Relaxed structures from a DFT study of the Mo vacancy at the 1/2⟨111⟩ 71° mixed dislocation in Mo (Im-3m)

They can include metastable forms and reference structures, such as a clean host or a free molecule. Learned potentials proposed many of the starting structures, and made any amorphous part.

The defect in the dipole's cell (Mo608), relaxed in PBEsol with the first 426 atoms held:
608
Lattice="37.2058 0 -0.4518 1.2365 31.0146 0.4354 0 0 8.1315" pbc="T T T"
Mo 36.503 13.11 -0.17
Mo 32.739 15.192 -0.154
Mo 25.064 1.937 -0.149
Mo 32.927 1.933 -0.083
Mo 28.993 4.07 -0.117
Mo 36.82 4.25 -0.085
Mo 21.181 4.267 -0.144
Mo 25.13 6.333 -0.12
Mo 32.86 6.316 -0.112
Mo 17.371 6.608 -0.111
Mo 28.992 8.49 -0.117
Mo 36.648 8.634 -0.127
Mo 21.357 8.67 -0.1
Mo 32.789 10.741 -0.128
Mo 25.204 10.775 -0.101
Mo 28.992 12.929 -0.115
Mo 21.506 13.174 -0.055
Mo 25.257 15.262 -0.067
Mo 13.905 9.036 0.001
Mo 17.725 11.089 -0.047
Mo 21.602 17.72 0.013
Mo 25.364 19.785 -0.009
Mo 10.41 11.468 0.111
Mo 25.914 24.302 0.098
Mo 22.092 26.64 0.133
Mo 6.924 9.01 0.228
Mo 2.95 15.581 0.2
Mo 26.207 28.594 0.22
Mo 22.271 30.952 0.219
Mo 3.434 6.584 0.337
Mo 3.089 11.046 0.273
Mo 30.236 26.26 0.323
Mo 30.23 30.675 0.32
Mo 3.693 2.279 0.429
Mo 7.634 4.643 0.438
Mo 34.261 28.602 0.422
Mo 38.205 30.953 0.424
Mo 34.562 24.32 0.545
Mo 11.747 2.535 0.604
Mo 19.779 2.158 0.719
Mo 15.888 4.507 0.737
Mo 11.963 6.821 0.708
Mo 35.222 15.301 0.719
Mo 35.098 19.82 0.652
Mo 31.366 21.813 0.748
Mo 27.685 1.873 0.775
Mo 35.569 2.031 0.842
Mo 31.592 4.093 0.797
Mo 23.794 4.17 0.767
Mo 27.705 6.286 0.785
Mo 35.445 6.386 0.794
Mo 19.969 6.503 0.786
Mo 31.546 8.502 0.784
Mo 23.896 8.584 0.795
Mo 16.336 8.886 0.841
Mo 27.727 10.72 0.792
Mo 35.31 10.815 0.764
Mo 20.198 10.967 0.831
Mo 31.505 12.939 0.774
Mo 23.987 13.062 0.827
Mo 27.742 15.172 0.808
Mo 31.481 17.376 0.753
Mo 27.792 19.628 0.838
Mo 20.321 15.509 0.894
Mo 24.059 17.587 0.887
Mo 24.305 22.133 0.948
Mo 9.275 9.206 1.041
Mo 12.848 11.391 0.952
Mo 1.182 26.657 0.961
Mo 5.542 11.198 1.137
Mo 1.664 17.777 1.082
Mo 28.678 24.198 1.081
Mo 24.753 26.512 1.052
Mo 20.862 28.861 1.069
Mo 24.936 30.825 1.146
Mo 6.079 6.699 1.244
Mo 1.978 8.735 1.219
Mo 1.771 13.242 1.159
Mo 28.894 28.484 1.185
Mo 2.253 4.361 1.279
Mo 32.871 30.719 1.268
Mo 2.436 0.066 1.365
Mo 6.379 2.417 1.367
Mo 33.007 26.376 1.351
Mo 36.948 28.74 1.36
Mo 10.405 4.759 1.465
Mo 37.551 19.973 1.516
Mo 37.207 24.435 1.452
Mo 18.37 0.067 1.57
Mo 22.428 2.039 1.639
Mo 14.434 2.425 1.569
Mo 37.691 15.438 1.589
Mo 33.953 17.482 1.607
Mo 33.717 22.009 1.561
Mo 30.302 1.872 1.702
Mo 26.396 4.1 1.68
Mo 34.199 4.157 1.712
Mo 18.549 4.379 1.656
Mo 30.28 6.28 1.691
Mo 22.553 6.41 1.687
Mo 14.726 6.717 1.691
Mo 26.442 8.519 1.693
Mo 34.1 8.553 1.686
Mo 18.83 8.77 1.719
Mo 30.258 10.707 1.687
Mo 22.694 10.862 1.719
Mo 26.483 12.975 1.71
Mo 34.012 13.005 1.66
Mo 30.241 15.144 1.683
Mo 30.231 19.551 1.678
Mo 15.277 11.234 1.798
Mo 19.039 13.299 1.776
Mo 22.786 15.382 1.77
Mo 26.517 17.452 1.752
Mo 22.916 19.93 1.836
Mo 26.736 21.983 1.788
Mo 11.562 9.219 1.891
Mo 23.269 24.411 1.9
Mo 7.973 11.368 1.982
Mo 4.231 13.387 2.03
Mo 27.464 26.366 2.005
Mo 23.527 28.731 1.992
Mo 0.83 6.478 2.149
Mo 4.482 8.855 2.097
Mo 0.609 10.919 2.105
Mo 27.591 30.718 2.084
Mo 1.02 2.149 2.216
Mo 4.919 4.491 2.198
Mo 8.834 6.815 2.218
Mo 31.571 28.487 2.169
Mo 35.532 30.827 2.206
Mo 9.07 2.532 2.331
Mo 31.807 24.203 2.282
Mo 35.722 26.528 2.302
Mo 36.159 22.164 2.403
Mo 17.114 2.289 2.507
Mo 13.177 4.653 2.495
Mo 36.503 13.11 2.54
Mo 36.41 17.632 2.47
Mo 32.668 19.651 2.517
Mo 25.064 1.937 2.562
Mo 32.927 1.933 2.628
Mo 28.993 4.07 2.593
Mo 36.82 4.25 2.625
Mo 21.181 4.267 2.567
Mo 25.13 6.333 2.59
Mo 32.86 6.316 2.599
Mo 17.371 6.608 2.6
Mo 28.992 8.49 2.594
Mo 36.648 8.634 2.584
Mo 21.357 8.67 2.61
Mo 32.789 10.741 2.583
Mo 25.204 10.775 2.61
Mo 28.992 12.929 2.596
Mo 32.739 15.192 2.556
Mo 25.257 15.262 2.644
Mo 28.991 17.365 2.607
Mo 29.079 21.8 2.609
Mo 13.905 9.036 2.712
Mo 17.725 11.089 2.663
Mo 21.506 13.174 2.656
Mo 21.602 17.72 2.723
Mo 25.364 19.785 2.702
Mo 2.414 28.87 2.735
Mo 10.41 11.467 2.822
Mo 25.915 24.302 2.808
Mo 22.092 26.64 2.843
Mo 6.924 9.01 2.939
Mo 2.95 15.581 2.911
Mo 26.207 28.594 2.931
Mo 22.271 30.952 2.93
Mo 3.434 6.584 3.047
Mo 3.089 11.046 2.983
Mo 30.236 26.26 3.034
Mo 30.23 30.675 3.031
Mo 3.693 2.279 3.139
Mo 7.634 4.643 3.148
Mo 34.261 28.602 3.132
Mo 38.205 30.953 3.135
Mo 11.747 2.535 3.315
Mo 34.562 24.32 3.256
Mo 19.779 2.158 3.43
Mo 15.888 4.507 3.448
Mo 11.963 6.821 3.419
Mo 35.222 15.301 3.429
Mo 35.098 19.82 3.363
Mo 27.685 1.873 3.485
Mo 31.592 4.093 3.508
Mo 23.794 4.17 3.477
Mo 27.705 6.286 3.495
Mo 35.445 6.386 3.505
Mo 19.969 6.503 3.497
Mo 31.546 8.502 3.495
Mo 23.896 8.584 3.505
Mo 27.727 10.72 3.502
Mo 35.31 10.815 3.475
Mo 20.198 10.967 3.542
Mo 31.505 12.939 3.485
Mo 23.987 13.062 3.537
Mo 27.742 15.172 3.518
Mo 31.481 17.376 3.464
Mo 27.792 19.628 3.548
Mo 31.366 21.813 3.458
Mo 35.569 2.031 3.553
Mo 16.336 8.886 3.552
Mo 20.321 15.509 3.605
Mo 24.059 17.587 3.598
Mo 12.848 11.391 3.662
Mo 24.305 22.133 3.658
Mo 1.182 26.657 3.671
Mo 9.274 9.205 3.752
Mo 5.542 11.198 3.848
Mo 1.664 17.777 3.792
Mo 28.677 24.197 3.791
Mo 24.753 26.512 3.762
Mo 20.862 28.861 3.78
Mo 1.978 8.735 3.929
Mo 1.771 13.242 3.869
Mo 28.894 28.484 3.895
Mo 24.936 30.825 3.857
Mo 2.253 4.361 3.99
Mo 6.079 6.699 3.954
Mo 32.871 30.719 3.978
Mo 2.436 0.066 4.075
Mo 6.379 2.417 4.078
Mo 33.007 26.376 4.062
Mo 36.948 28.74 4.071
Mo 10.405 4.759 4.176
Mo 37.551 19.973 4.227
Mo 37.207 24.435 4.163
Mo 18.37 0.067 4.28
Mo 22.428 2.039 4.349
Mo 14.434 2.425 4.279
Mo 37.691 15.438 4.299
Mo 33.953 17.482 4.318
Mo 33.717 22.009 4.271
Mo 30.302 1.872 4.413
Mo 26.396 4.1 4.39
Mo 34.199 4.157 4.423
Mo 18.549 4.379 4.367
Mo 30.28 6.28 4.402
Mo 22.553 6.41 4.398
Mo 14.726 6.717 4.402
Mo 26.442 8.519 4.404
Mo 34.1 8.553 4.396
Mo 18.83 8.77 4.429
Mo 30.258 10.707 4.397
Mo 22.694 10.862 4.429
Mo 26.483 12.975 4.42
Mo 34.012 13.005 4.37
Mo 30.241 15.144 4.393
Mo 30.231 19.551 4.388
Mo 15.277 11.234 4.509
Mo 19.039 13.299 4.487
Mo 22.786 15.382 4.48
Mo 26.517 17.452 4.462
Mo 22.916 19.93 4.547
Mo 26.736 21.983 4.498
Mo 11.562 9.219 4.602
Mo 23.269 24.411 4.61
Mo 7.973 11.368 4.693
Mo 4.231 13.387 4.741
Mo 27.464 26.366 4.715
Mo 23.527 28.731 4.703
Mo 4.482 8.855 4.808
Mo 0.609 10.919 4.816
Mo 27.591 30.718 4.794
Mo 1.02 2.149 4.926
Mo 4.919 4.491 4.909
Mo 0.83 6.478 4.86
Mo 8.834 6.815 4.928
Mo 31.571 28.487 4.879
Mo 35.532 30.827 4.917
Mo 9.07 2.532 5.041
Mo 31.806 24.204 4.992
Mo 35.722 26.528 5.012
Mo 36.159 22.164 5.113
Mo 17.114 2.289 5.218
Mo 13.177 4.653 5.205
Mo 36.41 17.632 5.18
Mo 32.668 19.651 5.228
Mo 25.064 1.937 5.272
Mo 32.927 1.933 5.338
Mo 28.993 4.07 5.304
Mo 36.82 4.25 5.336
Mo 21.181 4.267 5.277
Mo 25.13 6.333 5.301
Mo 32.86 6.316 5.309
Mo 17.371 6.608 5.31
Mo 28.992 8.49 5.304
Mo 36.648 8.634 5.294
Mo 21.357 8.67 5.321
Mo 32.788 10.741 5.293
Mo 25.204 10.775 5.32
Mo 28.992 12.929 5.307
Mo 36.503 13.11 5.251
Mo 32.739 15.192 5.267
Mo 28.991 17.365 5.318
Mo 29.079 21.8 5.319
Mo 13.905 9.036 5.422
Mo 17.725 11.089 5.374
Mo 21.506 13.174 5.366
Mo 25.257 15.262 5.354
Mo 21.602 17.721 5.434
Mo 25.364 19.785 5.412
Mo 2.414 28.87 5.445
Mo 10.41 11.467 5.532
Mo 25.914 24.302 5.519
Mo 6.924 9.01 5.649
Mo 2.95 15.581 5.621
Mo 22.092 26.64 5.554
Mo 26.207 28.594 5.641
Mo 22.271 30.952 5.64
Mo 3.089 11.046 5.694
Mo 30.235 26.26 5.744
Mo 30.23 30.675 5.741
Mo 3.693 2.279 5.85
Mo 3.434 6.584 5.758
Mo 34.261 28.602 5.843
Mo 38.205 30.953 5.845
Mo 7.634 4.642 5.859
Mo 11.747 2.535 6.025
Mo 34.561 24.32 5.966
Mo 19.779 2.158 6.14
Mo 11.963 6.821 6.129
Mo 35.222 15.301 6.14
Mo 35.098 19.82 6.073
Mo 27.685 1.873 6.196
Mo 31.592 4.093 6.218
Mo 23.794 4.17 6.188
Mo 15.888 4.507 6.158
Mo 27.705 6.286 6.206
Mo 35.445 6.386 6.215
Mo 19.969 6.503 6.207
Mo 31.546 8.502 6.205
Mo 23.896 8.584 6.216
Mo 27.727 10.72 6.213
Mo 35.31 10.815 6.185
Mo 31.505 12.939 6.195
Mo 23.987 13.062 6.248
Mo 27.742 15.172 6.229
Mo 31.481 17.376 6.174
Mo 31.366 21.813 6.169
Mo 35.569 2.031 6.263
Mo 16.336 8.886 6.262
Mo 20.198 10.967 6.252
Mo 20.321 15.509 6.315
Mo 24.059 17.587 6.308
Mo 27.792 19.628 6.259
Mo 12.848 11.39 6.373
Mo 24.305 22.133 6.369
Mo 1.182 26.657 6.382
Mo 9.274 9.206 6.463
Mo 1.664 17.777 6.503
Mo 28.677 24.197 6.502
Mo 24.753 26.512 6.473
Mo 20.862 28.861 6.49
Mo 1.978 8.735 6.64
Mo 5.542 11.198 6.558
Mo 1.771 13.242 6.58
Mo 28.894 28.484 6.606
Mo 24.936 30.826 6.567
Mo 2.253 4.361 6.7
Mo 6.079 6.699 6.665
Mo 32.871 30.719 6.689
Mo 2.436 0.066 6.786
Mo 6.379 2.417 6.789
Mo 33.007 26.376 6.772
Mo 36.948 28.74 6.781
Mo 10.405 4.758 6.887
Mo 37.551 19.973 6.937
Mo 37.207 24.435 6.873
Mo 18.37 0.067 6.991
Mo 14.434 2.425 6.99
Mo 37.691 15.438 7.009
Mo 33.953 17.482 7.028
Mo 33.717 22.009 6.981
Mo 30.302 1.872 7.124
Mo 22.428 2.039 7.06
Mo 26.396 4.1 7.101
Mo 34.199 4.157 7.134
Mo 18.549 4.379 7.078
Mo 30.28 6.28 7.113
Mo 22.553 6.41 7.109
Mo 14.726 6.717 7.113
Mo 26.442 8.519 7.115
Mo 34.1 8.553 7.107
Mo 18.83 8.77 7.14
Mo 30.258 10.707 7.108
Mo 22.694 10.862 7.14
Mo 26.483 12.975 7.131
Mo 34.012 13.005 7.081
Mo 30.241 15.144 7.104
Mo 30.231 19.551 7.098
Mo 15.277 11.234 7.22
Mo 19.039 13.299 7.198
Mo 22.786 15.382 7.191
Mo 26.517 17.452 7.172
Mo 26.736 21.983 7.208
Mo 11.562 9.219 7.313
Mo 22.916 19.93 7.257
Mo 23.269 24.411 7.32
Mo 7.973 11.368 7.404
Mo 27.464 26.366 7.425
Mo 23.527 28.731 7.413
Mo 4.482 8.855 7.519
Mo 0.609 10.919 7.527
Mo 4.231 13.387 7.452
Mo 27.591 30.718 7.504
Mo 1.02 2.149 7.637
Mo 4.919 4.491 7.62
Mo 0.83 6.478 7.571
Mo 8.834 6.815 7.639
Mo 31.571 28.487 7.589
Mo 35.532 30.827 7.627
Mo 31.807 24.204 7.702
Mo 35.722 26.528 7.722
Mo 9.07 2.532 7.752
Mo 36.159 22.164 7.823
Mo 17.114 2.289 7.929
Mo 13.177 4.653 7.916
Mo 36.41 17.632 7.89
Mo 32.668 19.651 7.938
Mo 28.991 17.365 8.028
Mo 29.078 21.8 8.029
Mo 2.414 28.87 8.156
Mo 14.123 13.569 0.037
Mo 17.854 15.639 0.018
Mo 10.4 15.88 0.106
Mo 21.807 22.249 0.071
Mo 6.689 13.539 0.183
Mo 7.771 0.297 0.522
Mo 15.705 0.193 0.642
Mo 16.581 13.433 0.901
Mo 5.075 28.985 0.948
Mo 9.161 13.646 1.037
Mo 12.897 15.856 0.981
Mo 16.648 17.963 0.963
Mo 9.141 18.087 1.012
Mo 20.44 20.053 0.959
Mo 5.341 20.208 1.025
Mo 12.901 20.321 1.002
Mo 1.458 22.284 1.022
Mo 16.738 22.434 0.99
Mo 9.121 22.516 1.009
Mo 20.668 24.515 1.004
Mo 5.206 24.63 0.996
Mo 12.921 24.708 1.01
Mo 16.838 26.842 1.022
Mo 9.053 26.919 0.988
Mo 12.953 29.135 1.014
Mo 5.421 15.72 1.072
Mo 10.411 0.341 1.468
Mo 19.133 17.846 1.843
Mo 11.65 13.656 1.893
Mo 7.906 15.834 1.946
Mo 15.381 15.764 1.852
Mo 11.65 18.106 1.903
Mo 7.868 20.286 1.917
Mo 15.423 20.251 1.89
Mo 19.275 22.349 1.893
Mo 4.002 22.385 1.912
Mo 7.795 24.695 1.9
Mo 15.496 24.677 1.909
Mo 3.824 26.767 1.874
Mo 19.457 26.751 1.932
Mo 11.648 26.931 1.905
Mo 7.719 29.079 1.876
Mo 15.572 29.074 1.933
Mo 4.141 17.91 1.959
Mo 5.11 0.191 2.293
Mo 13.049 0.298 2.414
Mo 14.123 13.57 2.747
Mo 17.854 15.639 2.728
Mo 10.402 15.884 2.816
Mo 6.636 18.021 2.838
Mo 14.155 18.049 2.793
Mo 2.829 20.101 2.845
Mo 17.938 20.161 2.779
Mo 10.399 20.337 2.807
Mo 21.81 22.249 2.781
Mo 6.549 22.465 2.817
Mo 14.173 22.499 2.8
Mo 2.608 24.54 2.801
Mo 18.078 24.607 2.811
Mo 10.373 24.716 2.802
Mo 6.45 26.855 2.786
Mo 14.24 26.911 2.823
Mo 10.342 29.137 2.796
Mo 6.688 13.537 2.893
Mo 18.21 28.978 2.859
Mo 7.771 0.298 3.232
Mo 15.703 0.191 3.352
Mo 16.581 13.435 3.611
Mo 9.16 13.645 3.747
Mo 12.898 15.851 3.692
Mo 16.651 17.96 3.673
Mo 9.147 18.101 3.718
Mo 20.441 20.053 3.668
Mo 5.337 20.206 3.735
Mo 12.9 20.325 3.696
Mo 1.46 22.284 3.731
Mo 16.721 22.436 3.697
Mo 9.127 22.516 3.702
Mo 20.669 24.515 3.713
Mo 5.202 24.63 3.705
Mo 12.919 24.703 3.7
Mo 16.842 26.845 3.732
Mo 9.064 26.905 3.695
Mo 5.074 28.986 3.657
Mo 12.955 29.139 3.724
Mo 5.42 15.72 3.781
Mo 10.411 0.339 4.179
Mo 11.649 13.658 4.604
Mo 15.383 15.76 4.565
Mo 19.132 17.848 4.554
Mo 11.653 18.097 4.615
Mo 15.429 20.243 4.601
Mo 7.858 20.283 4.628
Mo 19.281 22.349 4.601
Mo 3.998 22.385 4.625
Mo 11.649 22.528 4.62
Mo 7.785 24.696 4.612
Mo 15.504 24.684 4.621
Mo 19.456 26.75 4.643
Mo 3.826 26.767 4.584
Mo 11.651 26.942 4.617
Mo 7.717 29.083 4.584
Mo 15.574 29.077 4.646
Mo 7.904 15.829 4.654
Mo 4.142 17.911 4.67
Mo 5.112 0.189 5.004
Mo 13.049 0.3 5.125
Mo 17.855 15.638 5.438
Mo 14.123 13.568 5.457
Mo 10.398 15.882 5.524
Mo 6.637 18.018 5.547
Mo 14.152 18.055 5.501
Mo 17.943 20.164 5.488
Mo 10.388 20.318 5.516
Mo 21.807 22.249 5.491
Mo 6.557 22.465 5.525
Mo 14.192 22.498 5.509
Mo 2.606 24.541 5.511
Mo 18.081 24.604 5.519
Mo 10.364 24.732 5.512
Mo 6.451 26.86 5.494
Mo 14.236 26.905 5.53
Mo 10.338 29.138 5.504
Mo 6.689 13.539 5.603
Mo 2.828 20.1 5.555
Mo 18.212 28.978 5.569
Mo 7.771 0.299 5.944
Mo 15.703 0.19 6.064
Mo 16.581 13.434 6.322
Mo 12.9 15.854 6.405
Mo 16.647 17.96 6.385
Mo 9.144 18.092 6.435
Mo 20.442 20.052 6.38
Mo 5.337 20.211 6.448
Mo 12.91 20.304 6.426
Mo 1.461 22.284 6.443
Mo 16.729 22.434 6.415
Mo 9.103 22.516 6.433
Mo 20.67 24.516 6.425
Mo 5.203 24.627 6.418
Mo 12.931 24.725 6.431
Mo 16.838 26.847 6.445
Mo 9.058 26.912 6.412
Mo 5.073 28.986 6.369
Mo 12.957 29.136 6.437
Mo 9.161 13.644 6.458
Mo 5.419 15.719 6.493
Mo 10.411 0.339 6.89
Mo 11.65 13.658 7.313
Mo 15.383 15.759 7.275
Mo 19.132 17.847 7.264
Mo 11.646 18.097 7.323
Mo 15.433 20.248 7.31
Mo 7.861 20.278 7.337
Mo 19.279 22.349 7.311
Mo 3.997 22.385 7.335
Mo 11.649 22.529 7.324
Mo 7.787 24.702 7.32
Mo 15.507 24.678 7.329
Mo 3.825 26.767 7.294
Mo 11.645 26.941 7.326
Mo 7.717 29.082 7.294
Mo 7.904 15.83 7.365
Mo 4.142 17.911 7.38
Mo 19.455 26.75 7.353
Mo 15.575 29.079 7.356
Mo 5.111 0.189 7.716
Mo 13.049 0.299 7.836
Mo 14.149 18.063 8.217
Mo 17.942 20.159 8.201
Mo 10.4 20.34 8.247
Mo 6.566 22.467 8.242
Mo 14.166 22.498 8.241
Mo 2.607 24.54 8.223
Mo 18.082 24.607 8.233
Mo 10.377 24.71 8.242
Mo 6.447 26.859 8.208
Mo 14.23 26.897 8.247
Mo 10.34 29.141 8.218
Mo 6.634 18.018 8.26
Mo 2.828 20.101 8.267
Mo 18.211 28.979 8.28

The defect in the perfect supercell (Mo215), relaxed in PBEsol with the first 36 atoms held:
215
Lattice="20.444 0 -0.9035 11.4997 19.9182 0 0 0 8.1315" pbc="T T T"
Mo 7.667 8.853 0
Mo 11.5 11.066 0
Mo 23 13.279 0
Mo 19.166 15.492 0
Mo 10.222 8.853 0.904
Mo 6.389 11.066 0.904
Mo 17.889 13.279 0.904
Mo 21.722 15.492 0.904
Mo 8.944 6.639 1.807
Mo 8.944 11.066 1.807
Mo 20.444 13.279 1.807
Mo 20.444 17.705 1.807
Mo 7.667 8.853 2.711
Mo 11.5 11.066 2.711
Mo 23 13.279 2.711
Mo 19.166 15.492 2.711
Mo 10.222 8.853 3.614
Mo 6.389 11.066 3.614
Mo 17.889 13.279 3.614
Mo 21.722 15.492 3.614
Mo 8.944 6.639 4.518
Mo 8.944 11.066 4.518
Mo 20.444 13.279 4.518
Mo 20.444 17.705 4.518
Mo 7.667 8.853 5.421
Mo 11.5 11.066 5.421
Mo 23 13.279 5.421
Mo 19.166 15.492 5.421
Mo 10.222 8.853 6.325
Mo 6.389 11.066 6.325
Mo 17.889 13.279 6.325
Mo 21.722 15.492 6.325
Mo 8.944 6.639 7.228
Mo 8.944 11.066 7.228
Mo 20.444 13.279 7.228
Mo 20.444 17.705 7.228
Mo 20.429 0.023 -0.898
Mo 24.27 6.634 -0.902
Mo 7.664 0.001 0.002
Mo 15.347 0.01 0.003
Mo 3.827 2.215 -0.004
Mo 11.508 2.213 -0.003
Mo 7.664 4.425 0.002
Mo 15.348 4.419 0.003
Mo 22.986 4.418 -0.001
Mo 11.501 6.638 0.001
Mo 19.167 6.622 0.001
Mo 15.337 8.846 0.005
Mo 22.997 8.847 -0.004
Mo 19.166 11.063 0.001
Mo 7.667 13.282 0.002
Mo 15.333 13.278 0
Mo 11.497 15.502 0.002
Mo 26.836 15.498 0.005
Mo 15.325 17.713 0.001
Mo 23.002 17.707 0
Mo 30.665 17.724 0.001
Mo 2.54 0.009 0.903
Mo 10.224 0.001 0.903
Mo 17.9 0.026 0.9
Mo 6.38 2.213 0.908
Mo 14.062 2.213 0.91
Mo 21.692 2.215 0.898
Mo 10.225 4.425 0.902
Mo 17.902 4.406 0.9
Mo 6.387 6.638 0.904
Mo 14.063 6.632 0.904
Mo 21.718 6.634 0.906
Mo 17.891 8.844 0.903
Mo 14.055 11.068 0.905
Mo 21.722 11.064 0.903
Mo 10.222 13.283 0.904
Mo 25.556 13.28 0.904
Mo 14.051 15.499 0.9
Mo 29.39 15.502 0.903
Mo 17.887 17.707 0.904
Mo 25.562 17.712 0.904
Mo 5.101 0.004 1.807
Mo 12.783 0.002 1.809
Mo 20.426 0.031 1.794
Mo 8.947 2.213 1.807
Mo 16.64 2.214 1.798
Mo 5.101 4.424 1.806
Mo 12.783 4.424 1.809
Mo 20.429 4.4 1.796
Mo 16.623 6.619 1.802
Mo 24.273 6.636 1.806
Mo 20.444 8.848 1.807
Mo 5.109 8.851 1.806
Mo 12.779 8.852 1.809
Mo 16.611 11.063 1.809
Mo 24.277 11.066 1.807
Mo 12.777 13.281 1.807
Mo 16.609 15.495 1.806
Mo 24.279 15.494 1.808
Mo 12.773 17.712 1.81
Mo 28.121 17.727 1.802
Mo 7.666 0.002 2.712
Mo 15.336 0.006 2.714
Mo 3.807 2.214 2.703
Mo 11.502 2.213 2.711
Mo 19.162 2.214 2.712
Mo 7.667 4.424 2.711
Mo 15.338 4.42 2.714
Mo 22.992 4.428 2.71
Mo 11.504 6.637 2.712
Mo 19.17 6.634 2.712
Mo 22.998 8.849 2.709
Mo 15.335 8.85 2.713
Mo 19.167 11.061 2.711
Mo 7.667 13.282 2.711
Mo 15.332 13.282 2.71
Mo 11.499 15.5 2.712
Mo 26.834 15.495 2.713
Mo 15.329 17.71 2.71
Mo 23.003 17.707 2.712
Mo 30.668 17.713 2.712
Mo 2.547 0.002 3.614
Mo 10.223 0 3.614
Mo 17.892 0.009 3.611
Mo 6.387 2.214 3.615
Mo 14.07 2.213 3.618
Mo 21.712 2.214 3.606
Mo 10.222 4.426 3.614
Mo 17.893 4.42 3.609
Mo 6.386 6.637 3.615
Mo 14.064 6.638 3.613
Mo 21.716 6.628 3.614
Mo 17.887 8.845 3.612
Mo 14.056 11.066 3.616
Mo 21.721 11.065 3.613
Mo 10.221 13.284 3.615
Mo 25.557 13.282 3.615
Mo 14.053 15.496 3.613
Mo 29.386 15.501 3.612
Mo 17.885 17.708 3.615
Mo 25.562 17.709 3.613
Mo 5.105 0.007 4.515
Mo 12.783 0.007 4.522
Mo 20.439 0.008 4.525
Mo 8.944 2.213 4.518
Mo 16.62 2.215 4.528
Mo 5.106 4.42 4.514
Mo 12.784 4.42 4.522
Mo 20.44 4.42 4.523
Mo 16.619 6.626 4.519
Mo 24.27 6.637 4.52
Mo 20.446 8.845 4.521
Mo 5.111 8.851 4.516
Mo 12.778 8.851 4.52
Mo 16.612 11.066 4.519
Mo 24.276 11.063 4.518
Mo 12.777 13.28 4.517
Mo 16.61 15.494 4.516
Mo 24.278 15.494 4.52
Mo 12.769 17.72 4.518
Mo 28.117 17.718 4.519
Mo 7.666 0 5.423
Mo 15.341 0.001 5.423
Mo 3.818 2.215 5.419
Mo 11.502 2.213 5.422
Mo 19.171 2.216 5.421
Mo 7.665 4.426 5.423
Mo 15.342 4.426 5.423
Mo 11.503 6.637 5.421
Mo 19.164 6.634 5.421
Mo 15.335 8.85 5.423
Mo 22.998 8.85 5.42
Mo 19.167 11.061 5.421
Mo 7.668 13.281 5.423
Mo 15.332 13.28 5.42
Mo 11.501 15.501 5.424
Mo 26.835 15.496 5.424
Mo 15.324 17.708 5.423
Mo 23.003 17.708 5.421
Mo 30.662 17.712 5.422
Mo 2.55 0.008 6.323
Mo 10.222 0.002 6.325
Mo 17.904 0.028 6.339
Mo 6.386 2.213 6.326
Mo 14.082 2.213 6.334
Mo 21.692 2.214 6.336
Mo 2.552 4.422 6.323
Mo 10.222 4.425 6.325
Mo 17.906 4.398 6.34
Mo 6.385 6.638 6.325
Mo 14.059 6.636 6.326
Mo 21.711 6.62 6.332
Mo 17.889 8.846 6.325
Mo 14.056 11.064 6.326
Mo 21.721 11.064 6.325
Mo 10.222 13.284 6.325
Mo 25.556 13.28 6.325
Mo 14.054 15.496 6.323
Mo 29.389 15.498 6.326
Mo 17.884 17.708 6.325
Mo 25.559 17.709 6.327
Mo 5.106 0.003 7.228
Mo 12.787 0.003 7.231
Mo 8.941 2.213 7.23
Mo 16.64 2.213 7.237
Mo 5.106 4.425 7.228
Mo 12.788 4.423 7.23
Mo 20.432 4.402 7.234
Mo 16.615 6.635 7.227
Mo 20.443 8.844 7.23
Mo 5.11 8.851 7.228
Mo 12.78 8.851 7.23
Mo 16.612 11.064 7.229
Mo 24.277 11.065 7.228
Mo 12.778 13.283 7.228
Mo 16.609 15.493 7.228
Mo 24.28 15.494 7.23
Mo 12.765 17.727 7.235
Mo 28.115 17.713 7.228
